Relaxed structures from a DFT study of RhCl(CO)2 adsorbed on Rh(111) precovered with 6.0 O per nm²

They can include metastable forms and reference structures, such as a clean host or a free molecule. Learned potentials proposed many of the starting structures, and made any amorphous part.

A slab (C2ClO8Rh65), relaxed in rev-vdW-DF2 with the first 32 atoms held:
76
Lattice="10.7803 0 0 -5.3901 9.336 0 0 0 25" pbc="T T F"
Rh 0 1.556 6
Rh 2.695 1.556 6
Rh 5.39 1.556 6
Rh 8.085 1.556 6
Rh -1.347 3.89 6
Rh 1.347 3.89 6
Rh 4.043 3.89 6
Rh 6.738 3.89 6
Rh -2.695 6.224 6
Rh 0 6.224 6
Rh 2.695 6.224 6
Rh 5.39 6.224 6
Rh -4.043 8.558 6
Rh -1.348 8.558 6
Rh 1.348 8.558 6
Rh 4.043 8.558 6
Rh 1.347 0.778 8.2
Rh 4.043 0.778 8.2
Rh 6.738 0.778 8.2
Rh 9.433 0.778 8.2
Rh 0 3.112 8.2
Rh 2.695 3.112 8.2
Rh 5.39 3.112 8.2
Rh 8.085 3.112 8.2
Rh -1.347 5.446 8.2
Rh 1.347 5.446 8.2
Rh 4.043 5.446 8.2
Rh 6.738 5.446 8.2
Rh -2.695 7.78 8.2
Rh 0 7.78 8.2
Rh 2.695 7.78 8.2
Rh 5.39 7.78 8.2
Rh 2.695 0.002 10.342
Rh 8.08 0.001 10.334
Rh 1.338 2.337 10.347
Rh 6.737 2.328 10.333
Rh -0.003 4.666 10.35
Rh -1.348 7.006 10.344
Rh 4.042 2.332 10.393
Rh 9.422 2.318 10.427
Rh 2.687 4.665 10.354
Rh 5.391 4.665 10.359
Rh 8.08 4.67 10.385
Rh -4.041 7.014 10.433
Rh 1.348 6.996 10.397
Rh 4.04 7.008 10.364
Rh 0.004 9.333 10.405
Rh 5.389 9.326 10.382
Rh 0 1.591 12.543
Rh 2.708 1.604 12.541
Rh 5.326 1.54 12.599
Rh -1.335 3.88 12.562
Rh 1.33 3.882 12.594
Rh 4.013 3.892 12.584
Rh 6.732 3.87 12.567
Rh 0.03 6.216 12.602
Rh 2.675 6.195 12.58
Rh 5.35 6.204 12.612
Rh 1.299 8.495 12.597
Rh -1.341 8.57 12.582
Rh 4.019 8.573 12.572
Rh 8.107 1.576 12.726
Rh -2.746 6.18 12.701
Rh -4.111 8.548 12.698
O 6.605 2.381 13.844
O -1.282 5.386 13.845
O -2.655 7.826 13.843
O 2.648 9.209 13.84
O 4.012 5.43 13.864
O 1.333 0.915 13.956
Cl 1.214 3.794 14.966
Rh 2.619 1.908 15.286
C 3.676 0.442 15.745
O -1.021 8.955 16.145
C 3.752 2.962 16.299
O 4.476 3.634 16.882

A slab (C2ClO8Rh65), relaxed in rev-vdW-DF2 with the first 32 atoms held:
76
Lattice="10.7803 0 0 -5.3901 9.336 0 0 0 25" pbc="T T F"
Rh 0 1.556 6
Rh 2.695 1.556 6
Rh 5.39 1.556 6
Rh 8.085 1.556 6
Rh -1.347 3.89 6
Rh 1.347 3.89 6
Rh 4.043 3.89 6
Rh 6.738 3.89 6
Rh -2.695 6.224 6
Rh 0 6.224 6
Rh 2.695 6.224 6
Rh 5.39 6.224 6
Rh -4.043 8.558 6
Rh -1.348 8.558 6
Rh 1.348 8.558 6
Rh 4.043 8.558 6
Rh 1.347 0.778 8.2
Rh 4.043 0.778 8.2
Rh 6.738 0.778 8.2
Rh 9.433 0.778 8.2
Rh 0 3.112 8.2
Rh 2.695 3.112 8.2
Rh 5.39 3.112 8.2
Rh 8.085 3.112 8.2
Rh -1.347 5.446 8.2
Rh 1.347 5.446 8.2
Rh 4.043 5.446 8.2
Rh 6.738 5.446 8.2
Rh -2.695 7.78 8.2
Rh 0 7.78 8.2
Rh 2.695 7.78 8.2
Rh 5.39 7.78 8.2
Rh 9.428 2.331 10.334
Rh 2.701 4.669 10.34
Rh 5.393 4.673 10.314
Rh -1.344 7.003 10.318
Rh 0.001 9.333 10.348
Rh 5.386 9.333 10.326
Rh 2.707 0.009 10.426
Rh 8.086 0.015 10.402
Rh 1.344 2.322 10.398
Rh 4.053 2.335 10.417
Rh 6.736 2.33 10.36
Rh 0 4.668 10.359
Rh 8.073 4.655 10.403
Rh -4.044 7.005 10.382
Rh 1.345 7.01 10.386
Rh 4.022 7 10.404
Rh -1.324 3.904 12.543
Rh 1.343 3.921 12.476
Rh 5.399 6.231 12.542
Rh 5.353 1.54 12.645
Rh 2.701 1.6 12.638
Rh 4.025 3.913 12.603
Rh -2.703 6.231 12.562
Rh -0.018 6.189 12.579
Rh 1.38 8.544 12.592
Rh 4.01 8.54 12.6
Rh -4.075 8.557 12.564
Rh 0.046 1.569 12.679
Rh 8.114 1.569 12.684
Rh 6.734 3.967 12.683
Rh 2.664 6.269 12.747
Rh -1.397 8.544 12.703
O 6.712 2.357 13.829
O 5.383 9.229 13.848
O 0.063 9.271 13.842
O -1.273 2.477 13.862
O 5.299 4.776 13.877
O -1.37 6.877 13.858
Rh 2.462 4.384 14.74
C 2.831 6.381 14.72
Cl 2.64 1.997 14.975
O 3.073 7.163 15.559
C 1.01 4.623 15.894
O 0.045 4.767 16.499

A slab (C2ClO8Rh65), relaxed in rev-vdW-DF2 with the first 32 atoms held:
76
Lattice="10.7803 0 0 -5.3901 9.336 0 0 0 25" pbc="T T F"
Rh 0 1.556 6
Rh 2.695 1.556 6
Rh 5.39 1.556 6
Rh 8.085 1.556 6
Rh -1.347 3.89 6
Rh 1.347 3.89 6
Rh 4.043 3.89 6
Rh 6.738 3.89 6
Rh -2.695 6.224 6
Rh 0 6.224 6
Rh 2.695 6.224 6
Rh 5.39 6.224 6
Rh -4.043 8.558 6
Rh -1.348 8.558 6
Rh 1.348 8.558 6
Rh 4.043 8.558 6
Rh 1.347 0.778 8.2
Rh 4.043 0.778 8.2
Rh 6.738 0.778 8.2
Rh 9.433 0.778 8.2
Rh 0 3.112 8.2
Rh 2.695 3.112 8.2
Rh 5.39 3.112 8.2
Rh 8.085 3.112 8.2
Rh -1.347 5.446 8.2
Rh 1.347 5.446 8.2
Rh 4.043 5.446 8.2
Rh 6.738 5.446 8.2
Rh -2.695 7.78 8.2
Rh 0 7.78 8.2
Rh 2.695 7.78 8.2
Rh 5.39 7.78 8.2
Rh 2.696 0 10.344
Rh 8.078 0.002 10.331
Rh 1.344 2.336 10.349
Rh 6.735 2.328 10.332
Rh 2.689 4.665 10.348
Rh -1.348 7.005 10.348
Rh 4.037 2.329 10.402
Rh 9.419 2.321 10.419
Rh 0 4.665 10.355
Rh 5.391 4.665 10.357
Rh 8.08 4.67 10.387
Rh -4.04 7.013 10.431
Rh 1.347 6.995 10.396
Rh 4.04 7.008 10.361
Rh 0.002 9.333 10.405
Rh 5.39 9.327 10.379
Rh -0.01 1.584 12.532
Rh 5.316 1.541 12.604
Rh 2.704 1.611 12.562
Rh -1.335 3.874 12.568
Rh 1.332 3.882 12.596
Rh 4.012 3.898 12.578
Rh 6.726 3.872 12.565
Rh 0.026 6.214 12.603
Rh 2.671 6.195 12.577
Rh 5.35 6.204 12.61
Rh 1.289 8.492 12.592
Rh -1.345 8.579 12.601
Rh 4.015 8.571 12.563
Rh 8.099 1.575 12.718
Rh -2.744 6.184 12.708
Rh -4.116 8.537 12.69
O 6.599 2.38 13.84
O -2.65 7.829 13.848
O 2.631 9.204 13.831
O 1.355 0.908 13.944
O -1.281 5.38 13.851
O 4.011 5.434 13.859
Cl 1.408 3.804 14.967
Rh 0.135 1.839 15.34
C 10.132 0.232 15.864
O 4.322 8.584 16.278
C -1.03 2.775 16.432
O -1.779 3.369 17.066

A slab (C2ClO8Rh65), relaxed in rev-vdW-DF2 with the first 32 atoms held:
76
Lattice="10.7803 0 0 -5.3901 9.336 0 0 0 25" pbc="T T F"
Rh 0 1.556 6
Rh 2.695 1.556 6
Rh 5.39 1.556 6
Rh 8.085 1.556 6
Rh -1.347 3.89 6
Rh 1.347 3.89 6
Rh 4.043 3.89 6
Rh 6.738 3.89 6
Rh -2.695 6.224 6
Rh 0 6.224 6
Rh 2.695 6.224 6
Rh 5.39 6.224 6
Rh -4.043 8.558 6
Rh -1.348 8.558 6
Rh 1.348 8.558 6
Rh 4.043 8.558 6
Rh 1.347 0.778 8.2
Rh 4.043 0.778 8.2
Rh 6.738 0.778 8.2
Rh 9.433 0.778 8.2
Rh 0 3.112 8.2
Rh 2.695 3.112 8.2
Rh 5.39 3.112 8.2
Rh 8.085 3.112 8.2
Rh -1.347 5.446 8.2
Rh 1.347 5.446 8.2
Rh 4.043 5.446 8.2
Rh 6.738 5.446 8.2
Rh -2.695 7.78 8.2
Rh 0 7.78 8.2
Rh 2.695 7.78 8.2
Rh 5.39 7.78 8.2
Rh 8.079 0.002 10.33
Rh 6.73 2.326 10.34
Rh 0.007 4.663 10.349
Rh -1.345 7.007 10.342
Rh -2.696 9.334 10.341
Rh 5.391 0.005 10.412
Rh 1.338 2.341 10.351
Rh 4.033 2.329 10.415
Rh 9.416 2.323 10.415
Rh -2.696 4.669 10.38
Rh 2.699 4.665 10.358
Rh 5.391 4.66 10.367
Rh -4.037 7.003 10.415
Rh 1.351 6.998 10.395
Rh 4.045 7.008 10.357
Rh 5.39 9.327 10.376
Rh -0.007 1.587 12.553
Rh 2.684 1.593 12.608
Rh -1.319 3.882 12.554
Rh 1.331 3.889 12.594
Rh 4.025 3.885 12.638
Rh 6.747 3.888 12.553
Rh 0.037 6.217 12.599
Rh 2.679 6.205 12.57
Rh 5.364 6.219 12.598
Rh 1.296 8.497 12.592
Rh -1.344 8.564 12.585
Rh 4.012 8.568 12.562
Rh 5.321 1.539 12.658
Rh 8.127 1.568 12.703
Rh -2.737 6.19 12.696
Rh -4.107 8.535 12.692
O 6.692 2.412 13.825
O -1.268 5.386 13.845
O 2.649 9.207 13.835
O 1.299 0.862 13.858
O 4.03 5.483 13.857
O -2.636 7.82 13.856
Cl 1.458 3.881 14.935
Rh 3.37 2.471 15.034
C 4.608 1.107 15.313
O 5.269 0.266 15.744
C 4.045 3.392 16.517
O 4.536 4.008 17.35

A slab (C2ClO8Rh65), relaxed in rev-vdW-DF2 with the first 32 atoms held:
76
Lattice="10.7803 0 0 -5.3901 9.336 0 0 0 25" pbc="T T F"
Rh 0 1.556 6
Rh 2.695 1.556 6
Rh 5.39 1.556 6
Rh 8.085 1.556 6
Rh -1.347 3.89 6
Rh 1.347 3.89 6
Rh 4.043 3.89 6
Rh 6.738 3.89 6
Rh -2.695 6.224 6
Rh 0 6.224 6
Rh 2.695 6.224 6
Rh 5.39 6.224 6
Rh -4.043 8.558 6
Rh -1.348 8.558 6
Rh 1.348 8.558 6
Rh 4.043 8.558 6
Rh 1.347 0.778 8.2
Rh 4.043 0.778 8.2
Rh 6.738 0.778 8.2
Rh 9.433 0.778 8.2
Rh 0 3.112 8.2
Rh 2.695 3.112 8.2
Rh 5.39 3.112 8.2
Rh 8.085 3.112 8.2
Rh -1.347 5.446 8.2
Rh 1.347 5.446 8.2
Rh 4.043 5.446 8.2
Rh 6.738 5.446 8.2
Rh -2.695 7.78 8.2
Rh 0 7.78 8.2
Rh 2.695 7.78 8.2
Rh 5.39 7.78 8.2
Rh 10.777 0.003 10.338
Rh 1.342 2.337 10.345
Rh 4.043 2.335 10.322
Rh -1.359 7.01 10.327
Rh 1.345 7.005 10.346
Rh 4.04 7.001 10.343
Rh 2.688 0.02 10.399
Rh 8.091 0 10.425
Rh 6.736 2.33 10.385
Rh 9.43 2.324 10.381
Rh -2.691 4.669 10.359
Rh -0.005 4.685 10.398
Rh 2.699 4.67 10.405
Rh 5.404 4.651 10.381
Rh 6.723 7.01 10.373
Rh -0.003 9.324 10.386
Rh -1.37 3.884 12.492
Rh 5.386 1.516 12.573
Rh 1.318 3.898 12.565
Rh 4.066 3.866 12.566
Rh -2.756 6.224 12.572
Rh 5.385 6.187 12.555
Rh -1.387 8.547 12.582
Rh -4.042 8.562 12.575
Rh 1.327 8.583 12.589
Rh 2.722 1.532 12.716
Rh 8.033 1.531 12.711
Rh -0.039 1.565 12.682
Rh 6.731 3.939 12.693
Rh 2.647 6.149 12.687
Rh -0.04 6.161 12.711
Rh 4.029 8.56 12.678
O 4.091 6.888 13.825
O -1.499 7.037 13.837
O 1.302 7.105 13.85
O 1.318 2.446 13.851
O 4.156 2.367 13.857
O -5.329 9.285 13.855
C 7.87 1.382 14.688
Rh 8.462 3.284 14.747
C 6.628 4.065 14.674
O 7.61 0.63 15.549
O 5.909 4.4 15.537
Cl -0.971 4.404 16.118
